Relaxed structures from a DFT study of these cases:
- the Ga-In pair (Ga on Ag's site and In on Ag's site) in Ag (Fm-3m); 108-site supercell
- Ga on Ag's site in Ag (Fm-3m); 108-site supercell
- In on Ag's site in Ag (Fm-3m); 108-site supercell

They can include metastable forms, forms that only their symmetry keeps from distorting, and reference structures, such as a clean host or a free molecule. Many lattices were held, and may come from another functional. Learned potentials proposed many of the starting structures, and made any amorphous part.

A supercell with Ga in place of Ag (107 Ag and 1 Ga atoms), relaxed in r2SCAN:
108
Lattice="0 -12.3201 0 -12.3201 0 0 0 0 -12.3201" pbc="T T T"
Ag 0 -12.308 -12.308
Ag -10.279 -10.267 -12.308
Ag -2.042 -10.267 -12.308
Ag 0 -8.225 -12.308
Ag -10.279 -12.308 -10.267
Ag -2.042 -12.308 -10.267
Ag -8.2 -10.267 -10.267
Ag -4.12 -10.267 -10.267
Ga 0 -10.267 -10.267
Ag -10.279 -8.225 -10.267
Ag -6.16 -8.205 -10.267
Ag -2.042 -8.225 -10.267
Ag -8.217 -6.164 -10.267
Ag -4.103 -6.164 -10.267
Ag 0 -6.147 -10.267
Ag -10.259 -4.107 -10.267
Ag -6.16 -4.107 -10.267
Ag -2.061 -4.107 -10.267
Ag 0 -2.066 -10.267
Ag -8.217 -2.05 -10.267
Ag -4.103 -2.05 -10.267
Ag -6.16 -0.008 -10.267
Ag 0 -12.308 -8.225
Ag -10.279 -10.267 -8.225
Ag -6.16 -10.267 -8.205
Ag -2.042 -10.267 -8.225
Ag -8.217 -8.214 -8.214
Ag -4.103 -8.214 -8.214
Ag 0 -8.225 -8.225
Ag -10.268 -6.164 -8.214
Ag -6.16 -6.159 -8.214
Ag -2.052 -6.164 -8.214
Ag -8.212 -4.107 -8.214
Ag -4.108 -4.107 -8.214
Ag 0 -4.107 -8.205
Ag -6.16 -2.055 -8.214
Ag -10.268 -2.049 -8.214
Ag -2.052 -2.049 -8.214
Ag -8.217 0.001 -8.214
Ag -4.103 0.001 -8.214
Ag -8.217 -10.267 -6.164
Ag -4.103 -10.267 -6.164
Ag -10.268 -8.214 -6.164
Ag -6.16 -8.214 -6.159
Ag -2.052 -8.214 -6.164
Ag -8.213 -6.16 -6.16
Ag -4.107 -6.16 -6.16
Ag 0 -6.164 -6.164
Ag -10.267 -4.107 -6.159
Ag -6.16 -4.107 -6.16
Ag -2.053 -4.107 -6.159
Ag -8.213 -2.054 -6.16
Ag -4.107 -2.054 -6.16
Ag 0 -2.05 -6.164
Ag -10.268 0.001 -6.164
Ag -6.16 0 -6.159
Ag -2.052 0.001 -6.164
Ag 0 -10.267 -6.147
Ag -10.259 -10.267 -4.107
Ag -6.16 -10.267 -4.107
Ag -2.061 -10.267 -4.107
Ag -8.212 -8.214 -4.107
Ag -4.108 -8.214 -4.107
Ag 0 -8.205 -4.107
Ag -10.267 -6.159 -4.107
Ag -6.16 -6.16 -4.107
Ag -2.053 -6.159 -4.107
Ag -8.213 -4.107 -4.107
Ag -4.107 -4.107 -4.107
Ag 0 -4.107 -4.107
Ag -10.267 -2.055 -4.107
Ag -6.16 -2.053 -4.107
Ag -2.053 -2.055 -4.107
Ag -8.212 0 -4.107
Ag -4.108 0 -4.107
Ag 0 -0.008 -4.107
Ag 0 -10.267 -2.066
Ag -6.16 -8.214 -2.055
Ag -8.213 -6.16 -2.054
Ag -4.107 -6.16 -2.054
Ag -10.267 -4.107 -2.055
Ag -6.16 -4.107 -2.053
Ag -2.053 -4.107 -2.055
Ag -8.213 -2.054 -2.054
Ag -4.107 -2.054 -2.054
Ag -6.16 0 -2.055
Ag -8.217 -10.267 -2.05
Ag -4.103 -10.267 -2.05
Ag -10.268 -8.214 -2.049
Ag -2.052 -8.214 -2.049
Ag 0 -6.164 -2.05
Ag 0 -2.05 -2.05
Ag -10.268 0.001 -2.049
Ag -2.052 0.001 -2.049
Ag -6.16 -10.267 -0.008
Ag -8.217 -8.214 0.001
Ag -4.103 -8.214 0.001
Ag -10.268 -6.164 0.001
Ag -6.16 -6.159 0
Ag -2.052 -6.164 0.001
Ag -8.212 -4.107 0
Ag -4.108 -4.107 0
Ag 0 -4.107 -0.008
Ag -6.16 -2.055 0
Ag -10.268 -2.049 0.001
Ag -2.052 -2.049 0.001
Ag -8.217 0.001 0.001
Ag -4.103 0.001 0.001

A supercell with Ga in place of Ag and In in place of Ag (106 Ag, 1 Ga and 1 In atoms), relaxed in r2SCAN:
108
Lattice="0 -12.3201 0 -12.3201 0 0 0 0 -12.3201" pbc="T T T"
Ag -0.016 -12.304 -12.312
Ag -10.283 -10.25 -12.312
Ag -2.052 -10.261 -12.314
Ag -0.006 -8.214 -12.314
Ag -2.058 -12.309 -10.267
Ag -4.127 -10.26 -10.267
Ag -8.184 -10.248 -10.267
Ga -0.091 -10.176 -10.267
Ag -10.278 -8.209 -10.267
Ag -6.156 -8.2 -10.267
Ag -2.068 -8.199 -10.267
Ag -8.21 -6.16 -10.267
Ag -4.109 -6.158 -10.267
Ag -0.007 -6.14 -10.267
Ag -10.258 -4.116 -10.267
Ag -6.153 -4.113 -10.267
Ag -2.067 -4.111 -10.267
Ag -8.187 -2.079 -10.267
Ag -4.107 -2.057 -10.267
Ag -0.018 -2.082 -10.267
In -10.25 -0.017 -10.267
Ag -6.151 -0.008 -10.267
Ag -0.016 -12.304 -8.221
Ag -10.283 -10.25 -8.221
Ag -6.157 -10.264 -8.201
Ag -2.052 -10.261 -8.219
Ag -8.215 -8.211 -8.21
Ag -4.106 -8.21 -8.208
Ag -0.006 -8.214 -8.219
Ag -10.267 -6.161 -8.208
Ag -6.157 -6.158 -8.208
Ag -2.057 -6.161 -8.208
Ag -8.207 -4.11 -8.205
Ag -4.109 -4.11 -8.208
Ag -0.003 -4.11 -8.201
Ag -10.268 -2.069 -8.192
Ag -6.157 -2.059 -8.205
Ag -2.056 -2.052 -8.21
Ag -8.197 0.001 -8.192
Ag -4.106 0 -8.208
Ag -10.27 -12.316 -6.156
Ag -8.215 -10.263 -6.161
Ag -4.104 -10.267 -6.158
Ag -10.267 -8.212 -6.163
Ag -6.159 -8.213 -6.154
Ag -2.054 -8.213 -6.161
Ag -8.211 -6.162 -6.155
Ag -4.106 -6.161 -6.155
Ag 0 -6.163 -6.158
Ag -10.266 -4.112 -6.151
Ag -6.157 -4.11 -6.155
Ag -2.053 -4.108 -6.154
Ag -8.209 -2.057 -6.153
Ag -4.105 -2.056 -6.155
Ag -0.004 -2.051 -6.161
Ag -6.155 -0.001 -6.151
Ag -2.055 0 -6.163
Ag -0.003 -10.264 -6.148
Ag -8.208 -12.318 -4.107
Ag -10.261 -10.261 -4.107
Ag -6.158 -10.266 -4.107
Ag -2.061 -10.269 -4.107
Ag -12.318 -8.206 -4.107
Ag -8.21 -8.212 -4.107
Ag -4.107 -8.216 -4.107
Ag -10.264 -6.162 -4.107
Ag -6.158 -6.163 -4.107
Ag -2.051 -6.16 -4.107
Ag -8.211 -4.111 -4.107
Ag -4.104 -4.109 -4.107
Ag 0 -4.109 -4.107
Ag -10.269 -2.059 -4.107
Ag -6.156 -2.055 -4.107
Ag -2.054 -2.056 -4.107
Ag -4.105 -0.003 -4.107
Ag -0.006 -0.006 -4.107
Ag -10.27 -12.316 -2.057
Ag -8.215 -10.263 -2.052
Ag -4.104 -10.267 -2.055
Ag -0.003 -10.264 -2.065
Ag -6.159 -8.213 -2.059
Ag -2.054 -8.213 -2.053
Ag -8.211 -6.162 -2.058
Ag -4.106 -6.161 -2.058
Ag 0 -6.163 -2.055
Ag -10.266 -4.112 -2.062
Ag -6.157 -4.11 -2.059
Ag -2.053 -4.108 -2.059
Ag -8.209 -2.057 -2.06
Ag -4.105 -2.056 -2.058
Ag -0.004 -2.051 -2.052
Ag -6.155 -0.001 -2.062
Ag -10.267 -8.212 -2.05
Ag -2.055 0 -2.05
Ag -6.157 -10.264 -0.013
Ag -8.215 -8.211 -0.003
Ag -4.106 -8.21 -0.005
Ag -10.267 -6.161 -0.006
Ag -6.157 -6.158 -0.005
Ag -2.057 -6.161 -0.005
Ag -8.207 -4.11 -0.008
Ag -4.109 -4.11 -0.005
Ag -0.003 -4.11 -0.013
Ag -10.268 -2.069 -0.022
Ag -6.157 -2.059 -0.008
Ag -2.056 -2.052 -0.003
Ag -8.197 0.001 -0.022
Ag -4.106 0 -0.006

A supercell with Ga in place of Ag and In in place of Ag (106 Ag, 1 Ga and 1 In atoms), relaxed in r2SCAN:
108
Lattice="0 -12.3201 0 -12.3201 0 0 0 0 -12.3201" pbc="T T T"
Ag -12.316 -12.312 -12.312
Ag -10.276 -10.267 -12.315
Ag -12.316 -8.222 -12.312
Ag -10.276 -12.315 -10.267
Ga -12.3 -10.267 -10.267
Ag -8.212 -10.267 -10.267
In -4.122 -10.267 -10.267
Ag -10.276 -8.219 -10.267
Ag -6.18 -8.189 -10.267
Ag -2.021 -8.211 -10.267
Ag -8.221 -6.158 -10.267
Ag -4.104 -6.154 -10.267
Ag -12.315 -6.143 -10.267
Ag -10.259 -4.107 -10.267
Ag -6.167 -4.107 -10.267
Ag -2.055 -4.107 -10.267
Ag -12.315 -2.07 -10.267
Ag -8.221 -2.056 -10.267
Ag -4.104 -2.059 -10.267
Ag -6.18 -0.025 -10.267
Ag -2.021 -0.003 -10.267
Ag -12.316 -12.312 -8.222
Ag -10.276 -10.267 -8.219
Ag -6.18 -10.267 -8.189
Ag -2.021 -10.267 -8.211
Ag -12.316 -8.222 -8.222
Ag -8.222 -8.211 -8.211
Ag -4.102 -8.198 -8.198
Ag -10.268 -6.161 -8.211
Ag -6.163 -6.155 -8.209
Ag -2.049 -6.162 -8.211
Ag -12.318 -4.107 -8.204
Ag -8.215 -4.107 -8.21
Ag -4.107 -4.107 -8.207
Ag -10.268 -2.052 -8.211
Ag -6.163 -2.058 -8.209
Ag -2.049 -2.051 -8.211
Ag -8.222 -0.002 -8.211
Ag -4.102 -0.015 -8.198
Ag -8.221 -10.267 -6.158
Ag -4.104 -10.267 -6.154
Ag -10.268 -8.211 -6.161
Ag -6.163 -8.209 -6.155
Ag -2.049 -8.211 -6.162
Ag -12.319 -6.161 -6.161
Ag -8.216 -6.157 -6.157
Ag -4.107 -6.155 -6.155
Ag -10.268 -4.107 -6.157
Ag -6.161 -4.107 -6.156
Ag -2.052 -4.107 -6.155
Ag -12.319 -2.052 -6.161
Ag -8.216 -2.057 -6.157
Ag -4.107 -2.058 -6.155
Ag -10.268 -0.002 -6.161
Ag -6.163 -0.005 -6.155
Ag -2.049 -0.002 -6.162
Ag -12.315 -10.267 -6.143
Ag -10.259 -10.267 -4.107
Ag -6.167 -10.267 -4.107
Ag -2.055 -10.267 -4.107
Ag -12.318 -8.204 -4.107
Ag -8.215 -8.21 -4.107
Ag -4.107 -8.207 -4.107
Ag -10.268 -6.157 -4.107
Ag -6.161 -6.156 -4.107
Ag -2.052 -6.155 -4.107
Ag -8.215 -4.107 -4.107
Ag -4.108 -4.107 -4.107
Ag 0.001 -4.107 -4.107
Ag -10.268 -2.057 -4.107
Ag -6.161 -2.057 -4.107
Ag -2.052 -2.058 -4.107
Ag -12.318 -0.01 -4.107
Ag -8.215 -0.003 -4.107
Ag -4.107 -0.007 -4.107
Ag -12.315 -10.267 -2.07
Ag -8.221 -10.267 -2.056
Ag -4.104 -10.267 -2.059
Ag -10.268 -8.211 -2.052
Ag -6.163 -8.209 -2.058
Ag -2.049 -8.211 -2.051
Ag -12.319 -6.161 -2.052
Ag -8.216 -6.157 -2.057
Ag -4.107 -6.155 -2.058
Ag -10.268 -4.107 -2.057
Ag -6.161 -4.107 -2.057
Ag -2.052 -4.107 -2.058
Ag -12.319 -2.052 -2.052
Ag -8.216 -2.057 -2.057
Ag -4.107 -2.058 -2.058
Ag -10.268 -0.002 -2.052
Ag -6.163 -0.005 -2.058
Ag -2.049 -0.002 -2.051
Ag -6.18 -10.267 -0.025
Ag -2.021 -10.267 -0.003
Ag -8.222 -8.211 -0.002
Ag -4.102 -8.198 -0.015
Ag -10.268 -6.161 -0.002
Ag -6.163 -6.155 -0.005
Ag -2.049 -6.162 -0.002
Ag -12.318 -4.107 -0.01
Ag -8.215 -4.107 -0.003
Ag -4.107 -4.107 -0.007
Ag -10.268 -2.052 -0.002
Ag -6.163 -2.058 -0.005
Ag -2.049 -2.051 -0.002
Ag -8.222 -0.002 -0.002
Ag -4.102 -0.015 -0.015

A supercell with Ga in place of Ag and In in place of Ag (106 Ag, 1 Ga and 1 In atoms), relaxed in r2SCAN:
108
Lattice="0 -12.3201 0 -12.3201 0 0 0 0 -12.3201" pbc="T T T"
Ag -8.199 -12.317 -12.297
Ag -4.102 -12.318 -12.311
Ag -0.019 -12.306 -12.29
Ag -2.048 -10.261 -12.309
Ag -10.281 -10.248 -12.29
Ag -8.213 -8.208 -12.315
Ag -0.006 -8.219 -12.309
Ag -10.269 -6.165 -12.311
Ag -6.158 -6.156 -12.318
Ag -8.209 -4.11 -12.313
Ag -4.111 -4.109 -12.318
Ag -10.27 -2.068 -12.297
Ag -6.157 -2.057 -12.313
Ag -2.058 -2.054 -12.315
Ag -10.279 -12.308 -10.256
Ag -2.042 -12.311 -10.262
Ag -8.194 -10.263 -10.261
Ag -4.116 -10.265 -10.263
Ga -0.02 -10.247 -10.272
Ag -10.276 -8.224 -10.262
Ag -6.154 -8.203 -10.265
Ag -2.043 -8.224 -10.267
Ag -8.214 -6.166 -10.262
Ag -4.102 -6.165 -10.266
Ag -0.001 -6.151 -10.263
Ag -10.26 -4.115 -10.26
Ag -6.158 -4.109 -10.263
Ag -2.064 -4.112 -10.265
Ag -8.213 -2.054 -10.26
Ag -4.101 -2.052 -10.262
Ag -0.004 -2.073 -10.261
Ag -6.152 -0.007 -10.26
Ag -0.004 -12.309 -8.222
Ag -10.277 -10.263 -8.222
Ag -6.153 -10.265 -8.204
Ag -2.038 -10.269 -8.223
Ag -12.318 -8.228 -8.223
Ag -8.214 -8.214 -8.214
Ag -4.098 -8.215 -8.215
Ag -10.267 -6.169 -8.213
Ag -6.158 -6.16 -8.217
Ag -2.052 -6.169 -8.215
Ag -8.211 -4.111 -8.215
Ag -4.107 -4.109 -8.217
Ag -0.002 -4.114 -8.204
Ag -10.267 -2.057 -8.212
Ag -6.156 -2.056 -8.215
Ag -2.053 -2.053 -8.214
Ag -8.21 0 -8.212
Ag -4.097 0 -8.213
Ag -8.211 -10.264 -6.164
Ag -4.1 -10.265 -6.168
Ag -10.265 -8.214 -6.166
Ag -6.156 -8.21 -6.164
Ag -2.053 -8.213 -6.166
Ag -8.211 -6.16 -6.167
Ag -4.107 -6.159 -6.166
Ag -0.002 -6.167 -6.168
Ag -10.268 -4.113 -6.163
Ag -6.159 -4.107 -6.169
Ag -2.056 -4.111 -6.164
Ag -8.21 -2.057 -6.163
Ag -4.107 -2.056 -6.167
Ag -0.003 -2.055 -6.164
Ag -10.267 0 -6.168
Ag -6.153 0.001 -6.163
Ag -2.053 -0.002 -6.166
Ag 0 -10.267 -6.142
Ag -8.193 -12.318 -4.121
Ag -6.154 -10.259 -4.112
Ag -2.067 -10.261 -4.109
Ag -10.256 -10.248 -4.118
Ag -8.205 -8.206 -4.111
Ag -4.111 -8.205 -4.112
Ag -0.005 -8.2 -4.109
Ag -10.267 -6.158 -4.115
Ag -6.159 -6.155 -4.113
Ag -2.061 -6.156 -4.112
Ag -8.211 -4.108 -4.113
Ag -4.111 -4.108 -4.113
Ag -0.008 -4.112 -4.112
Ag -10.269 -2.074 -4.121
Ag -6.158 -2.056 -4.113
Ag -2.061 -2.061 -4.111
Ag -4.109 0 -4.115
Ag -0.019 -0.011 -4.118
Ag -6.148 -12.317 -2.053
Ag -4.106 -10.256 -2.052
Ag -0.019 -10.247 -2.065
Ag -6.156 -8.203 -2.057
Ag -2.062 -8.205 -2.054
Ag -8.206 -6.155 -2.054
Ag -4.112 -6.155 -2.057
Ag -0.011 -6.161 -2.052
Ag -10.27 -4.119 -2.053
Ag -6.159 -4.107 -2.054
Ag -2.064 -4.111 -2.057
Ag -4.112 -2.061 -2.054
Ag -8.196 -10.243 -2.049
Ag -10.267 -8.2 -2.049
Ag -8.196 -2.071 -2.05
Ag -0.023 -2.07 -2.049
In -10.264 -0.003 -2.043
Ag -2.067 0.001 -2.049
Ag -6.154 -10.26 -0.003
Ag -4.103 -8.208 0
Ag -2.059 -6.163 0
Ag -0.007 -4.113 -0.003
